Relaxed structures from a DFT study of the aqueous cleavage of the Si-N bond of SiF3-NHSiH3 (a cluster model of silicon nitride) by water (helped by ethylenediamine); 3 further explicit waters

They can include metastable forms and fragments. Learned potentials proposed many of the starting structures.

The reactants' complex (2 C, 3 F, 20 H, 3 N, 4 O and 2 Si atoms, singlet), relaxed in B3LYP-D4 in a continuum of water:
34
pbc="F F F"
F 0.423 -0.447 -4.403
Si 0.736 -0.404 -2.842
F 2.321 -0.446 -2.678
F 0.355 1.087 -2.399
N -0.035 -1.617 -2.02
Si -1.407 -2.611 -2.433
O 1.415 3.501 1.766
N -0.482 1.615 2.19
C -0.828 1.077 0.867
C -1.94 0.031 0.85
N -1.567 -1.181 1.598
O 2.959 -0.242 0.809
O 0.81 -2.027 0.661
O 2.425 2.231 -0.428
H 0.337 -1.797 -1.061
H -1.977 -2.102 -3.7
H -1.001 -4.028 -2.601
H -2.418 -2.538 -1.351
H 0.961 4.336 1.577
H 0.677 2.835 1.978
H -1.315 1.978 2.661
H -0.1 0.885 2.795
H -1.133 1.918 0.223
H 0.086 0.653 0.427
H -2.128 -0.257 -0.195
H -2.873 0.482 1.237
H -2.276 -1.906 1.466
H -1.548 -0.991 2.602
H 2.173 -0.828 0.754
H 2.71 0.589 0.347
H -0.082 -1.754 1.076
H 0.983 -2.933 0.955
H 1.693 2.142 -1.057
H 2.05 2.751 0.328

The products' complex (2 C, 3 F, 20 H, 3 N, 4 O and 2 Si atoms, singlet), relaxed in B3LYP-D4 in a continuum of water:
34
pbc="F F F"
F -0.792 0.104 -2.151
Si -0.971 -1.516 -1.537
F -1.129 -3.136 -1.025
F -0.954 -2.038 -3.102
N 1.371 -3.195 1.121
Si 0.985 -2.372 2.608
O -3.492 1.417 -0.768
N 1.68 1.017 -0.005
C 1.002 1.72 1.122
C -0.517 1.718 0.974
N -1.06 2.462 -0.163
O 1.273 1.756 -2.79
O -2.427 -1.149 -0.84
O 0.495 -1.347 -0.765
H -0.669 2.133 -1.047
H -0.458 -2.036 2.576
H 1.798 -1.134 2.649
H 1.257 -3.157 3.843
H -2.663 1.916 -0.481
H -4.088 1.45 -0.005
H 1.251 0.074 -0.205
H 2.676 0.878 0.198
H 1.4 2.744 1.167
H 1.281 1.194 2.045
H -0.935 2.141 1.899
H -0.872 0.677 0.915
H 2.364 -3.367 0.95
H -0.847 3.459 -0.086
H 1.961 1.35 -3.338
H 1.624 1.532 -0.906
H -2.746 -0.218 -0.892
H 0.864 -4.065 0.942
H 0.559 1.085 -2.737
H 0.781 -2.094 -0.169

An intermediate (2 C, 3 F, 20 H, 3 N, 4 O and 2 Si atoms, singlet), relaxed in B3LYP-D4 in a continuum of water:
34
pbc="F F F"
F 1.774 0.757 -0.206
Si 1.588 0.011 1.398
F 1.478 -0.677 2.958
F 3.2 0.26 1.617
N 0.453 1.233 1.834
Si -0.433 1.349 3.312
O 1.169 -1.434 0.699
N 0.886 -1.878 -1.965
C -0.436 -1.626 -2.555
C -0.67 -0.154 -2.85
N -0.659 0.688 -1.62
O 2.011 3.472 -0.625
O -1.289 -2.307 1.438
O -2.581 -0.263 0.174
H 0.229 1.936 1.132
H -1.256 0.146 3.601
H -1.356 2.507 3.173
H 0.425 1.596 4.501
H 1.621 -1.517 -2.578
H -1.367 0.353 -0.916
H 1.102 -1.49 -0.309
H 1.043 -2.886 -1.907
H -1.206 -1.993 -1.858
H -0.58 -2.164 -3.509
H -1.649 -0.024 -3.328
H 0.102 0.24 -3.527
H -0.889 1.662 -1.847
H 0.272 0.699 -1.165
H 1.768 3.875 0.222
H 1.959 2.51 -0.457
H -1.36 -2.244 2.402
H -0.356 -2.039 1.232
H -2.837 0.398 0.835
H -2.157 -0.997 0.691

An intermediate (2 C, 3 F, 20 H, 3 N, 4 O and 2 Si atoms, singlet), relaxed in B3LYP-D4 in a continuum of water:
34
pbc="F F F"
F -1.021 -1.594 2.605
Si -0.536 0.017 2.797
F -0.551 -0.169 4.428
F 0.098 1.585 2.988
N -1.887 0.626 1.935
Si -2.27 2.278 1.59
O 0.968 -0.419 2.065
N -0.38 -0.962 -3.012
C -0.521 0.448 -2.611
C 0.254 0.761 -1.335
N 1.715 0.61 -1.425
O 1.234 -2.532 0.694
O -0.878 -2.619 -0.923
O 2.564 1.181 1.015
H -2.551 -0.066 1.593
H -2.474 3.094 2.816
H -1.241 2.961 0.767
H -3.544 2.275 0.824
H 1.654 0.294 1.688
H 1.062 -1.301 1.528
H 0.565 -1.142 -3.36
H -1.004 -1.166 -3.796
H -0.2 1.139 -3.414
H -1.588 0.643 -2.421
H -0.102 0.116 -0.518
H 0.037 1.799 -1.04
H 2.092 1.192 -2.178
H 1.973 -0.355 -1.643
H 2.025 -2.448 0.139
H 0.463 -2.593 0.056
H -1.059 -3.5 -1.283
H -0.705 -2.025 -1.732
H 2.329 0.985 0.026
H 3.48 0.888 1.138

An intermediate (2 C, 3 F, 20 H, 3 N, 4 O and 2 Si atoms, singlet), relaxed in B3LYP-D4 in a continuum of water:
34
pbc="F F F"
F 2.848 0.374 0.575
Si 1.443 0.196 1.653
F 0.203 0.136 2.888
F 2.496 -0.45 2.76
N 1.193 1.915 1.563
Si -0.059 2.81 2.334
O 0.69 -0.86 0.677
N 1.011 -0.94 -1.905
C -0.359 -0.834 -2.472
C -1.149 0.314 -1.864
N -1.553 0.034 -0.461
O 2.713 1.418 -1.892
O -0.665 -2.944 1.44
O -2.894 -2.449 -0.048
H 1.804 2.44 0.942
H -1.429 2.341 1.988
H 0.054 4.217 1.855
H 0.032 2.849 3.818
H 1.585 -0.105 -2.138
H -2.207 -0.778 -0.398
H 0.985 -0.988 -0.81
H 1.495 -1.766 -2.272
H -0.872 -1.792 -2.305
H -0.278 -0.673 -3.556
H -2.057 0.479 -2.458
H -0.561 1.243 -1.868
H -2.011 0.847 -0.036
H -0.699 -0.236 0.129
H 2.183 2.228 -1.865
H 2.806 1.144 -0.95
H -0.808 -2.9 2.397
H -0.116 -2.122 1.212
H -3.682 -2.453 0.516
H -2.142 -2.696 0.553

An intermediate (2 C, 3 F, 20 H, 3 N, 4 O and 2 Si atoms, singlet), relaxed in B3LYP-D4 in a continuum of water:
34
pbc="F F F"
F 0.083 -0.144 2.652
Si -1.048 0.3 1.459
F -1.599 -1.244 1.41
F -1.792 1.289 2.539
N -2.671 0.701 0.282
Si -3.096 2.432 0.038
O -0.675 1.388 -2.151
N 2.238 -0.384 -0.181
C 2.053 -1.182 -1.425
C 0.862 -2.125 -1.335
N 1.055 -3.171 -0.321
O 1.891 -2.25 2.156
O -0.042 0.864 0.366
O 1.094 3.265 0.741
H -3.479 0.201 0.67
H -4.05 2.78 1.112
H -1.877 3.254 0.131
H -3.735 2.586 -1.287
H -0.426 2.311 -2.301
H -0.412 1.203 -1.204
H 1.343 0.16 0.066
H 2.453 -0.984 0.633
H 1.899 -0.471 -2.248
H 2.983 -1.738 -1.617
H -0.041 -1.552 -1.077
H 0.702 -2.541 -2.346
H 1.773 -3.83 -0.63
H 0.196 -3.716 -0.221
H 1.236 -1.579 2.426
H 1.524 -2.637 1.307
H 3.009 0.284 -0.284
H -2.483 0.247 -0.619
H 0.657 2.379 0.617
H 0.373 3.904 0.641

An intermediate (2 C, 3 F, 20 H, 3 N, 4 O and 2 Si atoms, singlet), relaxed in B3LYP-D4 in a continuum of water:
34
pbc="F F F"
F 0.486 -0.01 2.589
Si -0.864 0.48 1.693
F -1.613 -0.934 2.029
F -1.148 1.686 2.758
N -2.511 1.025 0.787
Si -2.787 0.296 -0.841
O 0.127 3.154 -0.911
N 2.293 -0.221 -0.189
C 2.214 -0.992 -1.443
C 1.218 -2.141 -1.359
N 1.637 -3.164 -0.388
O 1.7 -2.558 2.329
O -0.057 0.714 0.301
O -2.285 3.86 0.202
H -2.492 2.062 0.676
H -2.106 1.142 -1.837
H -2.274 -1.086 -0.841
H -4.249 0.299 -1.076
H 0.036 3.03 -1.868
H 0.074 2.243 -0.529
H 0.931 0.331 0.173
H 2.659 -0.802 0.569
H 1.888 -0.306 -2.24
H 3.205 -1.386 -1.737
H 0.233 -1.757 -1.051
H 1.101 -2.558 -2.376
H 2.529 -3.574 -0.678
H 0.965 -3.934 -0.389
H 1.281 -1.685 2.428
H 1.679 -2.741 1.345
H 2.952 0.553 -0.296
H -3.31 0.839 1.405
H -1.399 3.724 -0.217
H -2.113 4.411 0.98
